Relaxed point defects in LiSiSe2 (P-1)

Each is one defect in a periodic cell, named by the atoms that it adds and removes. Nearby atoms may have rearranged, and its site needn't be the most stable one. Unless it was free, the lattice is the bulk crystal's, which may come from another functional.

One Si vacancy (Li12Se24Si11, charge +2), loosely relaxed in r2SCAN:
47
Lattice="-8.5977 6.5188 -0.0192 -2.7082 -8.4685 -6.4132 -8.1143 -5.5362 6.1147" pbc="T T T"
Se -5.082 -7.775 -4.931
Se -7.033 -3.921 -4.655
Li -4.717 -5.112 -4.536
Li -9.263 -5.128 -4.384
Li -7.99 -10.745 -2.608
Li -11.883 -4.011 -2.486
Li -3.198 -3.196 -2.344
Li -7.373 -3.718 -2.034
Se -14.216 -4.782 -1.858
Se -5.088 -4.832 -1.921
Se -9.587 -4.819 -1.816
Se -12.337 -8.047 -1.669
Se -11.418 -1.259 -1.598
Se -7.763 -8.175 -1.529
Se -7.095 -0.936 -1.536
Si -18.448 -6.831 -0.736
Si -13.791 -6.581 -0.606
Si -13.077 0.055 -0.589
Si -9.148 -6.572 -0.534
Si -3.707 0.479 -0.421
Se -8.58 0.477 -0.276
Si -15.676 -7.757 0.145
Si -11.05 -7.69 0.25
Si -0.903 -0.62 0.237
Si -6.342 -7.672 0.265
Si -5.584 -0.758 0.293
Si -10.427 -0.991 0.442
Li -16.865 -3.739 0.511
Se -17.216 -6.358 1.177
Se -8.987 3.977 1.235
Se -12.505 -6.23 1.314
Se -7.765 -6.151 1.291
Se -5.114 -2.681 1.257
Se -11.844 0.536 1.369
Se -10.539 -9.473 1.48
Se -14.601 -2.908 1.566
Se -9.804 -2.68 1.642
Se -7.07 0.525 1.613
Li -7.41 -3.612 1.937
Li -12.166 -3.684 2.022
Li -11.306 3.182 1.983
Li -14.62 -2.182 3.998
Li -10.025 -2.168 4.225
Se -10.371 -6.38 4.453
Se -7.605 -3.064 4.504
Se -12.346 -3.191 4.642
Se -14.187 0.297 4.599

One Si vacancy (Li12Se24Si11, charge -2), relaxed in r2SCAN:
47
Lattice="-8.5977 6.5188 -0.0192 -2.7082 -8.4685 -6.4132 -8.1143 -5.5362 6.1147" pbc="T T T"
Se -4.97 -7.603 -5.026
Se -11.569 -4.279 -4.919
Se -6.999 -3.93 -4.687
Li -9.138 -5.282 -4.396
Li -4.718 -5.049 -4.376
Li -8.044 -10.572 -2.644
Li -11.946 -4.022 -2.349
Se -14.27 -4.97 -2.082
Li -7.312 -3.384 -2.12
Se -5.214 -4.866 -1.824
Se -9.556 -4.753 -1.835
Li -2.978 -3.614 -1.842
Se -6.501 -1.037 -1.79
Se -12.301 -8.131 -1.66
Se -2.113 -1.05 -1.572
Se -7.791 -8.116 -1.536
Se -11.874 -1.491 -1.531
Se -9.572 1.287 -1.145
Li -7.049 1.311 -0.919
Si -18.396 -6.856 -0.835
Si -13.784 -6.621 -0.69
Si -9.156 -6.525 -0.573
Si -13.334 -0.031 -0.493
Si -3.591 0.441 -0.514
Si -10.428 -0.471 -0.002
Si -15.661 -7.802 0.082
Si -11.049 -7.631 0.236
Si -5.498 -0.684 0.194
Si -0.82 -0.562 0.293
Si -6.551 -7.724 0.384
Se -17.167 -6.34 1.072
Se -12.467 -6.043 1.136
Se -7.915 -6.088 1.342
Se -4.94 -2.578 1.292
Se -9.541 -2.092 1.28
Se -12.049 0.459 1.392
Se -6.612 0.726 1.538
Se -10.623 -9.347 1.597
Li -7.306 -3.421 1.607
Se -14.67 -2.885 1.701
Li -11.185 3.019 1.714
Li -12.034 -3.167 1.758
Li -16.959 -3.932 2.189
Li -9.939 -2.2 3.971
Se -7.594 -3.192 4.265
Se -12.189 -3.28 4.404
Se -14.23 0.085 4.655

One Si vacancy (Li12Se24Si11, charge -4), relaxed in r2SCAN:
47
Lattice="-8.5977 6.5188 -0.0192 -2.7082 -8.4685 -6.4132 -8.1143 -5.5362 6.1147" pbc="T T T"
Se -5.244 -7.594 -4.927
Se -11.794 -4.23 -4.728
Se -7.084 -4.128 -4.704
Li -9.398 -5.408 -4.475
Li -4.701 -5.093 -4.206
Li -8.088 -10.544 -2.408
Li -11.989 -3.703 -2.166
Li -2.638 -3.627 -2.071
Li -7.269 -3.669 -1.994
Se -14.306 -4.992 -1.936
Se -9.597 -4.886 -1.912
Se -11.51 -1.226 -1.88
Se -12.358 -8.197 -1.751
Se -7.547 -8.039 -1.693
Se -4.94 -4.684 -1.714
Se -7.003 -1.2 -1.577
Se -9.039 2.028 -1.571
Se -2.354 -1.005 -1.413
Si -13.809 -6.739 -0.675
Si -9.054 -6.617 -0.655
Si -18.508 -6.902 -0.613
Si -12.803 0.049 -0.544
Si -3.902 0.438 -0.394
Si -9.331 -0.309 -0.128
Si -15.691 -7.92 0.147
Si -10.995 -7.751 0.09
Si -6.179 -7.602 0.187
Si -5.878 -0.692 0.312
Si -1.03 -0.549 0.449
Se -12.424 -6.235 1.13
Se -17.141 -6.461 1.225
Se -7.728 -6.159 1.204
Se -9.643 -2.683 1.339
Se -11.666 0.558 1.336
Se -10.579 -9.496 1.382
Se -14.451 -2.871 1.465
Se -5.15 -2.473 1.51
Se -7.183 0.588 1.633
Li -11.929 -3.438 1.723
Li -11.418 3.026 1.771
Li -7.451 -3.539 1.869
Li -16.815 -3.758 2.126
Li -9.976 -2.431 3.752
Li -14.867 -2.743 4.167
Se -12.342 -3.312 4.423
Se -7.615 -3.206 4.529
Se -14.374 0.046 4.759

One Si vacancy (Li12Se24Si11, charge -3, atomic moments summing to 0.6 μB), relaxed in r2SCAN:
47
Lattice="-8.5977 6.5188 -0.0192 -2.7082 -8.4685 -6.4132 -8.1143 -5.5362 6.1147" pbc="T T T"
Se -5.265 -7.608 -4.971
Se -11.786 -4.231 -4.764
Se -7.1 -4.145 -4.732
Li -9.418 -5.375 -4.443
Li -4.714 -5.076 -4.255
Li -8.075 -10.559 -2.362
Li -11.974 -3.738 -2.198
Li -2.662 -3.669 -2.052
Li -7.284 -3.741 -2.029
Se -14.29 -4.973 -1.909
Se -9.605 -4.885 -1.878
Se -11.413 -1.261 -1.767
Se -12.333 -8.181 -1.722
Se -7.528 -8.025 -1.651
Se -4.94 -4.725 -1.733
Se -9.1 1.805 -1.553
Se -7.173 -1.264 -1.497
Se -2.364 -1.044 -1.438
Si -18.518 -6.904 -0.658
Si -13.801 -6.732 -0.656
Si -9.048 -6.614 -0.62
Si -12.773 0.054 -0.529
Si -3.913 0.415 -0.443
Si -9.337 -0.321 -0.116
Si -15.701 -7.924 0.128
Si -10.985 -7.748 0.133
Si -6.169 -7.579 0.232
Si -5.907 -0.697 0.301
Si -1.036 -0.551 0.412
Se -17.167 -6.473 1.196
Se -12.427 -6.232 1.163
Se -7.719 -6.122 1.23
Se -9.58 -2.455 1.32
Se -11.502 0.62 1.265
Se -10.557 -9.496 1.42
Se -14.457 -2.831 1.531
Se -5.144 -2.435 1.528
Se -7.276 0.618 1.531
Li -11.909 -3.348 1.625
Li -7.42 -3.495 1.846
Li -11.4 3.096 1.803
Li -16.811 -3.867 2.087
Li -9.981 -2.318 3.794
Li -14.885 -2.833 4.259
Se -12.337 -3.35 4.354
Se -7.639 -3.205 4.488
Se -14.37 0.047 4.723

One Se vacancy (Li12Se23Si12, charge +2), relaxed in r2SCAN:
47
Lattice="-8.5977 6.5188 -0.0192 -2.7082 -8.4685 -6.4132 -8.1143 -5.5362 6.1147" pbc="T T T"
Se -5.07 -7.704 -5.004
Se -7.083 -4.085 -4.755
Li -4.714 -5.108 -4.453
Li -9.35 -5.091 -4.266
Li -7.939 -10.627 -2.719
Li -11.915 -4.02 -2.444
Li -7.356 -3.619 -2.171
Li -3.113 -3.316 -2.248
Se -5.148 -4.809 -1.883
Se -14.245 -4.834 -1.82
Se -12.309 -8.06 -1.692
Se -9.591 -4.722 -1.681
Se -7.816 -8.14 -1.478
Se -11.649 -1.29 -1.513
Se -7.109 -1.03 -1.388
Si -18.42 -6.874 -0.737
Si -13.816 -6.658 -0.616
Si -9.198 -6.544 -0.479
Si -13.267 0.071 -0.52
Si -3.635 0.465 -0.519
Si -15.69 -7.868 0.102
Si -11.079 -7.718 0.266
Si -5.477 -0.758 0.287
Si -0.887 -0.623 0.258
Si -6.464 -7.688 0.354
Li -16.894 -3.825 0.39
Si -10.586 -0.685 0.383
Si -8.349 -0.54 0.454
Se -17.174 -6.431 1.171
Se -4.948 -2.695 1.221
Se -12.581 -6.317 1.345
Se -8.992 4.002 1.306
Se -7.887 -6.205 1.422
Se -10.541 -9.507 1.476
Se -12.083 0.561 1.483
Se -14.663 -2.954 1.586
Se -9.498 -2.336 1.582
Li -12.213 -3.767 1.819
Se -6.826 0.478 1.782
Li -7.137 -3.815 1.981
Li -11.262 3.118 2.04
Li -14.574 -2.332 4.054
Se -12.211 -3.266 4.399
Li -9.902 -2.193 4.358
Se -10.299 -6.46 4.451
Se -7.498 -3.091 4.476
Se -14.23 0.197 4.58

One Se vacancy (Li12Se23Si12, charge -2), relaxed in r2SCAN:
47
Lattice="-8.5977 6.5188 -0.0192 -2.7082 -8.4685 -6.4132 -8.1143 -5.5362 6.1147" pbc="T T T"
Se -5.276 -7.6 -4.943
Se -11.776 -4.255 -4.904
Se -6.976 -3.997 -4.678
Li -9.302 -4.963 -4.594
Li -4.689 -5.03 -4.401
Li -8.142 -10.669 -2.262
Li -11.981 -4.01 -2.319
Li -7.274 -3.871 -2.188
Li -2.623 -3.533 -2.177
Se -8.898 1.84 -1.964
Se -14.277 -4.946 -1.906
Se -9.596 -4.855 -1.905
Se -12.261 -8.155 -1.778
Se -4.889 -4.701 -1.766
Se -7.618 -8.047 -1.704
Se -11.573 -1.396 -1.627
Se -6.935 -1.262 -1.576
Se -2.256 -0.914 -1.558
Si -13.824 -6.761 -0.643
Si -9.116 -6.615 -0.646
Si -13.045 0.044 -0.546
Si -8.396 0.221 -0.546
Si -3.759 0.448 -0.471
Si -18.465 -6.481 -0.246
Si -10.991 -7.786 0.121
Si -6.35 -7.664 0.213
Si -10.266 -0.961 0.257
Si -5.624 -0.76 0.277
Si -0.902 -0.409 0.373
Si -15.695 -7.49 0.534
Se -12.392 -6.296 1.197
Se -7.806 -6.167 1.235
Se -11.735 0.487 1.335
Se -7.081 0.746 1.301
Se -10.466 -9.53 1.379
Se -14.564 -2.905 1.469
Se -9.814 -2.71 1.523
Se -5.151 -2.515 1.547
Li -16.8 -4.853 1.556
Li -12.142 -3.736 1.873
Li -7.432 -3.595 1.983
Li -11.34 3.181 1.953
Li -14.806 -2.249 4.065
Li -10.079 -2.227 4.136
Se -12.418 -3.295 4.447
Se -7.763 -3.131 4.441
Se -14.376 0.366 5.121

One interstitial Li atom (Li13Se24Si12, charge +1), relaxed in r2SCAN:
49
Lattice="-8.5977 6.5188 -0.0192 -2.7082 -8.4685 -6.4132 -8.1143 -5.5362 6.1147" pbc="T T T"
Se -5.124 -7.718 -4.936
Se -7.03 -4.189 -4.719
Se -11.658 -4.252 -4.64
Li -4.637 -5.147 -4.471
Li -9.307 -5.306 -4.376
Li -7.973 -10.752 -2.801
Li -7.309 -3.693 -2.151
Li -11.971 -3.948 -2.082
Li -2.765 -3.762 -2.031
Se -5.024 -4.884 -1.897
Se -14.338 -4.95 -1.769
Se -9.549 -4.874 -1.814
Se -12.295 -8.17 -1.72
Se -6.931 -1.037 -1.692
Se -7.686 -8.192 -1.591
Se -11.495 -1.386 -1.634
Se -2.148 -1.1 -1.479
Se -8.919 2.205 -1.342
Si -18.405 -6.957 -0.67
Si -13.803 -6.79 -0.615
Si -9.114 -6.641 -0.581
Si -13.025 -0.017 -0.577
Si -3.643 0.364 -0.461
Si -8.371 0.269 -0.42
Li -16.569 -4.119 0.049
Si -15.666 -7.992 0.134
Si -11.006 -7.788 0.181
Si -6.302 -7.722 0.233
Si -5.566 -0.82 0.189
Si -10.247 -0.961 0.289
Si -0.88 -0.637 0.437
Se -17.086 -6.488 1.191
Se -5.088 -2.751 1.187
Se -12.489 -6.388 1.276
Se -7.774 -6.254 1.312
Se -11.774 0.444 1.339
Se -10.403 -9.564 1.401
Se -6.976 0.532 1.443
Se -9.783 -2.762 1.49
Se -14.626 -2.965 1.56
Li -12.12 -3.779 1.894
Li -7.413 -3.603 1.887
Li -11.261 3.102 1.945
Li -16.887 -2.15 2.471
Li -9.893 -2.321 4.055
Li -14.59 -2.621 4.351
Se -12.183 -3.361 4.459
Se -7.466 -3.177 4.528
Se -14.259 0.043 4.659

One interstitial Si atom (Li12Se24Si13, charge +2), relaxed in r2SCAN:
49
Lattice="-8.5977 6.5188 -0.0192 -2.7082 -8.4685 -6.4132 -8.1143 -5.5362 6.1147" pbc="T T T"
Se -5.127 -7.718 -4.983
Se -7.035 -4.361 -4.892
Se -9.101 -1.292 -4.792
Li -4.57 -5.134 -4.469
Li -9.429 -5.045 -4.249
Li -12.058 -4.015 -2.481
Li -8.066 -10.474 -2.28
Li -7.16 -3.822 -2.339
Se -4.744 -4.597 -1.952
Se -8.965 1.716 -2.002
Se -7.791 -7.739 -1.895
Se -14.328 -4.954 -1.774
Se -9.615 -4.407 -1.832
Se -11.628 -1.479 -1.658
Se -10.308 -11.544 -1.569
Se -12.27 -8.169 -1.618
Se -6.835 -1.304 -1.631
Li -2.511 -3.574 -1.273
Li -6.824 2.857 -0.855
Si -9.191 -6.264 -0.746
Si -12.982 0.133 -0.733
Si -18.458 -6.999 -0.649
Si -13.844 -6.771 -0.594
Si -8.388 0.042 -0.616
Si -3.761 0.43 -0.47
Si -6.401 -7.398 -0.078
Si -15.685 -8.07 0.095
Si -10.979 -7.458 0.156
Si -10.308 -1.05 0.221
Si -5.597 -0.811 0.276
Si -0.982 -0.656 0.278
Se -7.751 -5.859 1.071
Se -11.749 0.496 1.194
Se -7.104 0.721 1.202
Se -12.593 -6.302 1.32
Se -9.153 3.916 1.278
Li -16.801 -4.324 1.391
Se -14.85 -2.576 1.398
Se -10.098 -9.021 1.543
Se -9.913 -2.746 1.59
Se -5.182 -2.545 1.591
Li -12.279 -3.693 1.918
Li -11.457 3.031 2.103
Li -7.518 -3.255 2.221
Si -8.103 -7.974 2.656
Li -10.111 -2.369 4.184
Se -12.495 -3.348 4.449
Se -10.385 -6.466 4.473
Se -14.32 0.027 4.629

One interstitial Si atom (Li12Se24Si13, charge -2), loosely relaxed in r2SCAN:
49
Lattice="-8.5977 6.5188 -0.0192 -2.7082 -8.4685 -6.4132 -8.1143 -5.5362 6.1147" pbc="T T T"
Se -4.8 -7.799 -4.989
Se -11.629 -4.499 -4.891
Se -7.09 -4.096 -4.803
Li -9.232 -5.435 -4.059
Li -4.833 -5.169 -4.083
Se -7.253 -6.91 -3.26
Li -11.983 -3.929 -2.333
Li -8.161 -10.658 -2.19
Li -7.287 -4.511 -2.245
Li -2.58 -3.688 -2.073
Se -14.27 -4.895 -1.832
Se -8.863 1.87 -1.815
Se -12.293 -8.091 -1.596
Se -11.7 -1.359 -1.553
Si -7.923 -8.195 -1.477
Se -9.727 -4.698 -1.541
Se -4.864 -4.515 -1.542
Se -2.313 -1.147 -1.489
Se -6.844 -1.303 -1.446
Si -18.43 -7.033 -0.839
Si -13.803 -6.659 -0.587
Si -8.401 0.116 -0.528
Si -9.217 -6.566 -0.391
Si -13.12 0.123 -0.429
Si -3.66 0.343 -0.261
Si -15.669 -7.875 0.085
Si -0.8 -0.81 0.243
Si -6.432 -7.604 0.253
Si -10.306 -0.981 0.269
Si -11.101 -7.679 0.392
Si -5.613 -0.752 0.486
Se -17.242 -6.509 1.106
Se -12.69 -6.33 1.434
Se -11.682 0.509 1.386
Se -7.224 0.62 1.393
Se -10.652 -9.566 1.483
Se -7.847 -6.176 1.491
Se -14.418 -2.791 1.59
Li -16.753 -3.863 1.663
Se -9.836 -2.651 1.654
Se -5.123 -2.543 1.696
Li -7.448 -3.614 1.833
Li -12.104 -3.774 1.954
Li -11.313 3.119 1.985
Li -14.677 -2.522 4.149
Li -10.072 -2.23 4.243
Se -7.735 -3.296 4.462
Se -14.122 0.138 4.52
Se -12.283 -3.444 4.58

One interstitial Si atom (Li12Se24Si13, charge -4), loosely relaxed in r2SCAN:
49
Lattice="-8.5977 6.5188 -0.0192 -2.7082 -8.4685 -6.4132 -8.1143 -5.5362 6.1147" pbc="T T T"
Se -5.298 -7.617 -5.351
Se -7.176 -4.29 -5.131
Se -9.437 -0.995 -4.976
Se -11.826 -4.217 -4.856
Li -9.469 -5.11 -4.608
Li -7.141 -4.105 -2.599
Li -2.49 -3.638 -2.356
Li -12 -3.834 -2.281
Li -8.084 -10.432 -2.234
Se -9.569 -4.703 -2.083
Se -14.309 -4.843 -2.011
Se -7.402 -7.853 -1.94
Se -4.756 -4.589 -1.779
Se -8.8 1.977 -1.645
Se -11.456 -1.291 -1.543
Se -7.352 -1.506 -1.242
Se -12.504 -7.987 -1.034
Si -18.541 -6.929 -0.924
Si -9.095 -6.534 -0.876
Si -3.816 0.086 -0.876
Si -13.012 0.14 -0.583
Si -13.967 -6.328 -0.334
Si -8.464 0.266 -0.283
Si -6.333 -7.482 0.09
Si -5.648 -0.926 0.196
Si -0.971 -0.531 0.228
Si -10.82 -7.231 0.478
Si -10.339 -0.884 0.467
Si -15.572 -7.592 0.711
Se -7.774 -5.93 0.977
Se -10.13 -9.285 1.307
Se -14.446 -2.683 1.327
Li -12.731 -9.357 1.413
Se -11.879 0.534 1.439
Se -6.933 0.671 1.402
Se -9.897 -2.692 1.625
Se -5.117 -2.563 1.589
Li -11.977 -4.935 1.753
Li -16.517 -4.068 1.889
Li -11.344 3.099 1.917
Si -14.496 -6.018 2.028
Li -7.453 -3.522 2.019
Se -12.76 -7.156 2.954
Li -14.712 -2.265 3.902
Se -12.438 -3.631 4.068
Li -10.212 -2.374 4.247
Se -14.577 0.266 4.206
Se -10.162 -6.666 4.399
Se -7.739 -3.012 4.519

One interstitial Si atom (Li12Se24Si13, charge -1, atomic moments summing to 0.5 μB), relaxed in r2SCAN:
49
Lattice="-8.5977 6.5188 -0.0192 -2.7082 -8.4685 -6.4132 -8.1143 -5.5362 6.1147" pbc="T T T"
Se -4.827 -7.83 -4.992
Se -11.644 -4.531 -4.907
Se -7.113 -4.136 -4.825
Li -9.276 -5.4 -4.076
Li -4.787 -5.136 -4.149
Se -7.266 -6.938 -3.215
Li -12.019 -3.914 -2.369
Li -8.15 -10.712 -2.268
Li -7.317 -4.276 -2.226
Li -2.58 -3.71 -2.065
Se -14.312 -4.853 -1.795
Se -8.846 1.859 -1.817
Se -12.324 -8.037 -1.603
Se -4.878 -4.577 -1.583
Se -11.652 -1.378 -1.553
Se -9.742 -4.647 -1.535
Se -6.871 -1.345 -1.466
Se -2.287 -1.151 -1.52
Si -7.894 -8.017 -1.405
Si -18.435 -7.029 -0.83
Si -13.846 -6.635 -0.561
Si -8.396 0.11 -0.528
Si -9.321 -6.493 -0.351
Si -13.076 0.089 -0.447
Si -3.653 0.308 -0.308
Si -15.698 -7.889 0.084
Si -0.805 -0.825 0.242
Si -6.349 -7.65 0.327
Si -10.288 -0.99 0.293
Si -11.168 -7.661 0.405
Si -5.609 -0.805 0.427
Se -17.256 -6.525 1.123
Se -7.831 -6.202 1.446
Se -11.69 0.494 1.389
Se -7.177 0.613 1.363
Se -10.625 -9.538 1.459
Se -12.733 -6.315 1.462
Se -14.395 -2.84 1.626
Li -16.73 -3.909 1.741
Se -9.792 -2.645 1.678
Se -5.108 -2.582 1.658
Li -7.428 -3.627 1.807
Li -12.043 -3.787 1.96
Li -11.31 3.105 1.999
Li -14.667 -2.525 4.222
Li -10.068 -2.215 4.263
Se -7.722 -3.304 4.432
Se -14.142 0.131 4.517
Se -12.27 -3.455 4.57

One interstitial Si atom (Li12Se24Si13, charge -3, atomic moments summing to 0.4 μB), loosely relaxed in r2SCAN:
49
Lattice="-8.5977 6.5188 -0.0192 -2.7082 -8.4685 -6.4132 -8.1143 -5.5362 6.1147" pbc="T T T"
Se -5.231 -7.545 -5.235
Se -7.213 -4.224 -5.065
Se -11.783 -4.169 -4.792
Li -9.459 -5.152 -4.535
Li -7.202 -3.959 -2.518
Li -2.54 -3.685 -2.34
Li -8.109 -10.452 -2.246
Li -11.994 -3.834 -2.211
Se -14.322 -4.878 -2.046
Se -9.563 -4.747 -2.001
Se -7.417 -7.91 -1.89
Se -4.837 -4.602 -1.782
Se -11.471 -1.253 -1.591
Se -2.179 -1.138 -1.61
Se -8.8 2.036 -1.621
Se -7.296 -1.394 -1.28
Se -12.434 -8.035 -1.152
Si -10.011 -13.363 -0.837
Si -9.099 -6.592 -0.809
Si -3.783 0.244 -0.684
Si -13.044 0.132 -0.59
Si -13.871 -6.38 -0.43
Si -8.474 0.302 -0.278
Si -6.325 -7.54 0.117
Si -15.733 -7.681 0.246
Si -5.652 -0.857 0.237
Si -0.989 -0.536 0.271
Si -10.359 -0.866 0.423
Si -10.855 -7.303 0.5
Se -17.458 -6.39 1.091
Se -7.768 -6.024 1.082
Se -10.18 -9.366 1.307
Li -12.768 -9.498 1.441
Se -14.388 -2.726 1.375
Se -11.89 0.544 1.42
Se -9.909 -2.697 1.546
Se -6.982 0.673 1.457
Se -5.101 -2.533 1.568
Si -14.448 -6.09 1.829
Li -11.872 -4.957 1.776
Li -7.461 -3.498 1.799
Li -16.552 -3.97 1.898
Li -11.313 3.111 1.864
Se -12.816 -7.257 2.823
Li -14.661 -2.317 3.951
Se -12.399 -3.602 4.093
Li -10.187 -2.288 4.129
Se -7.76 -3.081 4.364
Se -14.389 0.262 4.561

One interstitial Se atom (Li12Se25Si12, charge +2), loosely relaxed in r2SCAN:
49
Lattice="-8.5977 6.5188 -0.0192 -2.7082 -8.4685 -6.4132 -8.1143 -5.5362 6.1147" pbc="T T T"
Se -5.081 -7.833 -4.967
Se -7.191 -4.177 -4.761
Li -4.775 -5.213 -4.439
Li -9.466 -5.005 -3.958
Li -7.968 -10.644 -2.663
Li -11.978 -4.029 -2.355
Li -3.013 -3.478 -2.128
Li -7.301 -3.769 -2.047
Se -9.407 1.522 -2.021
Se -5.081 -4.959 -1.856
Se -12.39 -7.91 -1.682
Se -6.91 -1.164 -1.713
Se -7.878 -8.071 -1.562
Se -14.319 -4.66 -1.521
Se -9.628 -4.63 -1.516
Se -11.565 -1.482 -1.525
Si -18.411 -6.942 -0.689
Si -13.85 -6.585 -0.46
Si -13.098 -0.084 -0.518
Si -8.408 0.1 -0.514
Si -3.59 0.377 -0.528
Si -9.218 -6.514 -0.435
Li -5.913 3.121 -0.361
Si -5.535 -0.757 0.123
Li -8.632 -10.488 0.236
Si -15.713 -7.842 0.198
Si -11.13 -7.656 0.274
Si -6.488 -7.678 0.251
Si -0.882 -0.701 0.278
Si -10.288 -1.01 0.373
Se -6.939 0.872 1.092
Se -17.256 -6.501 1.277
Se -5.156 -2.61 1.291
Se -10.664 -9.482 1.43
Se -7.804 -6.188 1.387
Se -11.824 0.434 1.36
Se -9.022 3.932 1.371
Se -12.574 -6.292 1.457
Se -14.875 -3.107 1.543
Se -9.769 -2.668 1.709
Li -12.098 -3.73 1.934
Li -7.418 -3.584 1.93
Li -11.397 3.135 1.925
Se -15.852 -2.433 3.678
Li -9.892 -2.123 4.25
Se -10.252 -6.563 4.459
Se -12.127 -3.309 4.464
Se -7.491 -3.12 4.588
Se -14.132 0.219 4.624

One interstitial Se atom (Li12Se25Si12, charge -2), relaxed in r2SCAN:
49
Lattice="-8.5977 6.5188 -0.0192 -2.7082 -8.4685 -6.4132 -8.1143 -5.5362 6.1147" pbc="T T T"
Se -5.157 -7.624 -4.953
Li -9.396 -5.213 -4.789
Se -11.809 -4.239 -4.81
Se -7.076 -4.111 -4.615
Li -4.737 -5.061 -4.349
Se -10.001 -5.172 -2.279
Li -2.522 -3.748 -2.171
Li -8.031 -10.603 -2.113
Se -14.342 -5.242 -2.063
Li -7.537 -3.956 -2.051
Li -12.17 -3.925 -2.046
Se -4.813 -4.74 -1.793
Se -12.223 -8.224 -1.602
Se -8.761 1.991 -1.645
Se -7.669 -8.096 -1.511
Se -11.657 -1.385 -1.486
Se -6.989 -1.261 -1.49
Se -2.312 -0.971 -1.52
Si -9.062 -6.404 -0.671
Si -18.43 -6.914 -0.648
Si -13.738 -6.801 -0.605
Si -13.238 0.042 -0.414
Si -8.442 0.196 -0.403
Si -3.791 0.423 -0.396
Si -15.649 -7.893 0.227
Se -7.553 -5.004 0.186
Si -10.851 -7.716 0.262
Si -0.963 -0.558 0.347
Si -10.381 -0.902 0.375
Si -5.658 -0.795 0.359
Si -14.996 -1.327 0.459
Se -14.175 -3.371 0.996
Se -17.137 -6.409 1.223
Se -12.423 -6.325 1.272
Se -10.574 -9.613 1.397
Se -11.864 0.519 1.443
Se -7.113 0.609 1.481
Se -5.103 -2.497 1.649
Se -9.85 -2.584 1.704
Li -16.685 -3.549 1.807
Li -11.329 3.049 1.783
Li -11.993 -3.811 2.056
Li -7.481 -3.468 2.075
Se -7.682 -7.492 2.278
Li -14.687 -2.586 3.466
Li -10.044 -2.274 4.282
Se -12.384 -3.277 4.577
Se -7.637 -3.18 4.573
Se -14.245 0.06 4.807

One interstitial Se atom (Li12Se25Si12, charge +1, atomic moments summing to 0.6 μB), relaxed in r2SCAN:
49
Lattice="-8.5977 6.5188 -0.0192 -2.7082 -8.4685 -6.4132 -8.1143 -5.5362 6.1147" pbc="T T T"
Se -5.066 -7.781 -4.966
Se -7.187 -4.199 -4.788
Li -4.729 -5.162 -4.438
Li -9.47 -5.026 -3.998
Li -8.014 -10.596 -2.623
Li -12.002 -4.005 -2.334
Li -7.294 -3.772 -2.082
Li -2.946 -3.45 -2.118
Se -5.028 -4.872 -1.86
Se -9.457 1.496 -1.931
Se -10.219 -11.572 -1.798
Se -14.326 -4.872 -1.804
Se -12.317 -8.041 -1.705
Se -6.914 -1.156 -1.674
Se -7.821 -8.049 -1.592
Se -9.627 -4.642 -1.574
Se -11.566 -1.471 -1.54
Si -18.393 -6.934 -0.696
Si -13.817 -6.67 -0.59
Si -9.172 -6.51 -0.469
Si -13.09 -0.039 -0.545
Si -8.448 0.07 -0.464
Si -3.624 0.405 -0.491
Li -6.06 3.076 -0.39
Si -15.685 -7.882 0.133
Si -11.076 -7.672 0.245
Si -6.41 -7.691 0.245
Si -5.553 -0.754 0.173
Si -0.876 -0.682 0.284
Li -8.422 -10.401 0.383
Si -10.314 -1.066 0.392
Se -17.174 -6.495 1.235
Se -6.989 0.839 1.157
Se -12.572 -6.282 1.333
Se -7.772 -6.155 1.333
Se -5.168 -2.599 1.342
Se -11.822 0.414 1.363
Se -9.046 3.987 1.438
Se -10.594 -9.459 1.455
Se -14.728 -2.997 1.467
Se -9.84 -2.77 1.691
Li -12.238 -3.679 1.912
Li -7.444 -3.588 1.959
Li -11.396 3.063 1.987
Se -16.073 -2.27 4.048
Li -9.936 -2.212 4.221
Se -10.281 -6.525 4.488
Se -12.209 -3.311 4.477
Se -14.155 0.215 4.583

One interstitial Se atom (Li12Se25Si12, charge -1, atomic moments summing to 0.6 μB), loosely relaxed in r2SCAN:
49
Lattice="-8.5977 6.5188 -0.0192 -2.7082 -8.4685 -6.4132 -8.1143 -5.5362 6.1147" pbc="T T T"
Se -5.174 -7.669 -4.941
Li -9.34 -5.19 -4.842
Se -11.772 -4.277 -4.824
Se -7.049 -4.067 -4.59
Li -4.741 -5.098 -4.345
Se -9.875 -5.14 -2.261
Li -8.031 -10.634 -2.163
Li -12.091 -3.925 -2.14
Li -2.636 -3.707 -2.114
Se -14.306 -5.167 -2.041
Li -7.49 -3.982 -1.983
Se -4.956 -4.762 -1.771
Se -8.794 2.039 -1.7
Se -12.281 -8.223 -1.621
Se -7.659 -8.13 -1.534
Se -11.633 -1.352 -1.526
Se -7.014 -1.263 -1.507
Se -2.279 -0.995 -1.525
Si -9.135 -6.525 -0.694
Si -18.44 -6.904 -0.626
Si -13.755 -6.76 -0.6
Si -13.2 0.023 -0.442
Si -8.424 0.252 -0.444
Si -3.771 0.398 -0.415
Si -10.93 -7.776 0.245
Si -15.649 -7.861 0.255
Si -10.363 -0.837 0.344
Si -5.658 -0.794 0.328
Si -14.928 -1.402 0.384
Si -0.956 -0.577 0.363
Se -7.77 -5.176 0.47
Se -14.215 -3.413 1.077
Se -17.17 -6.419 1.266
Se -12.407 -6.314 1.261
Se -10.582 -9.608 1.445
Se -11.872 0.548 1.417
Se -7.092 0.65 1.436
Se -9.848 -2.536 1.648
Se -5.125 -2.517 1.606
Li -16.717 -3.695 1.779
Li -11.328 3.076 1.809
Li -11.957 -3.811 2.046
Li -7.497 -3.291 2.101
Se -7.567 -7.391 2.195
Li -14.63 -2.595 3.585
Li -10.036 -2.278 4.246
Se -12.347 -3.29 4.568
Se -7.64 -3.157 4.607
Se -14.231 0.09 4.826
